Relaxed structures: Fm-3m LaS(100) on I4/mmm In(001)

5 cells of LaS(100) on 8 of In(001), with [031] along [110]; the film is strained by +0.9% and +0.9% in the plane and −0.1% along its normal. The learned potential PET-MAD placed the film on the substrate, for up to three pairs of terminations. DFT then relaxed up to 6 Å on each side of the interface, with the rest of the substrate held and the rest of the film rigid, and the same atoms of each slab alone.

The interface (40 In, 20 La and 20 S atoms), relaxed in r2SCAN+rVV10:
80
Lattice="6.614 6.614 0 -6.614 6.614 0 0 0 34.56" pbc="T T F"
In -3.306 3.306 6.589
In 0.001 3.306 6.589
In -6.613 6.613 6.589
In -3.306 6.613 6.589
In 0.001 6.613 6.589
In 3.308 6.613 6.589
In -3.306 9.92 6.589
In 0.001 9.92 6.589
In -1.652 4.955 8.946
In 1.654 4.955 8.946
In -4.959 8.262 8.946
In -1.652 8.262 8.946
In 1.654 8.262 8.946
In 4.961 8.262 8.946
In -1.652 11.569 8.946
In 1.654 11.569 8.946
In 0 0 11.303
In -3.307 3.307 11.303
In 0 3.307 11.303
In 3.307 3.307 11.303
In -3.307 6.614 11.303
In 0 6.614 11.303
In 3.307 6.614 11.303
In 0 9.921 11.303
In -4.959 4.965 13.432
In 1.614 5.002 13.434
In 4.921 8.249 13.433
In -1.656 8.292 13.433
In 1.623 1.683 13.735
In 1.624 8.294 13.766
In -1.687 4.967 13.908
In 4.928 4.971 13.91
In -0.533 2.663 16.032
In 2.577 3.805 16.036
In -6.003 6.168 16.023
In 0.397 6.275 15.999
In 3.616 7.089 16.003
In -2.894 7.309 16.026
In -0.422 9.485 16.008
In 2.795 10.313 16.011
La 1.597 8.294 18.698
La 0.317 4.321 18.866
La -3.738 5.653 18.865
La 5.57 7.014 18.864
La -2.376 9.573 18.866
S 1.596 1.68 19.226
S -2.376 3.025 19.25
S 2.942 5.654 19.25
S -1.044 6.949 19.248
S 0.251 10.936 19.248
S 0.273 4.324 21.935
S -3.695 5.65 21.936
S 5.566 6.971 21.935
S 1.596 8.294 21.905
S -2.374 9.617 21.936
La 1.596 1.68 22.065
La -2.377 3.003 22.065
La 2.919 5.653 22.065
La -1.045 6.971 22.065
La 0.274 10.934 22.065
S 1.595 1.679 24.953
S -2.373 3.002 24.953
La 0.274 4.326 24.963
La -3.694 5.649 24.963
S 2.918 5.648 24.953
S -1.05 6.97 24.953
La 5.565 6.971 24.963
La 1.597 8.294 24.963
La -2.372 9.617 24.963
S 0.273 10.939 24.953
La 1.596 1.681 27.75
La -2.372 3.004 27.75
La 2.919 5.649 27.75
La -1.049 6.972 27.75
La 0.274 10.94 27.75
S 0.275 4.325 27.994
S -3.694 5.648 27.994
S 5.566 6.97 27.994
S 1.597 8.293 27.994
S -2.371 9.616 27.994

The strained slab of Fm-3m LaS(100) alone (20 La and 20 S atoms), relaxed in r2SCAN+rVV10:
40
Lattice="6.614 6.614 0 -6.614 6.614 0 0 0 22.4" pbc="T T F"
S 1.598 1.682 6.687
S -2.37 3.005 6.687
S 2.921 5.65 6.687
S -1.048 6.973 6.687
S 0.275 10.941 6.687
La 0.276 4.327 6.93
La -3.693 5.65 6.929
La 5.566 6.973 6.929
La 1.598 8.295 6.93
La -2.37 9.618 6.93
La 1.597 1.681 9.706
La -2.371 3.003 9.706
S -3.693 5.649 9.75
La 2.92 5.649 9.705
La -1.048 6.972 9.705
La 0.275 10.94 9.706
S 0.274 4.326 9.75
S 5.566 6.972 9.75
S 1.598 8.295 9.75
S -2.371 9.618 9.75
S 1.597 1.678 12.65
S -2.372 3.001 12.65
S 2.919 5.646 12.65
S -1.049 6.969 12.65
S 0.274 10.938 12.65
La 0.275 4.325 12.66
La -3.693 5.647 12.66
La 5.566 6.97 12.66
La 1.598 8.293 12.66
La -2.37 9.616 12.66
La 1.598 1.68 15.447
La -2.371 3.002 15.447
La 2.92 5.648 15.447
La -1.048 6.971 15.447
La 0.275 10.939 15.447
S 0.276 4.324 15.691
S -3.692 5.646 15.691
S 5.567 6.969 15.691
S 1.599 8.292 15.691
S -2.37 9.615 15.691
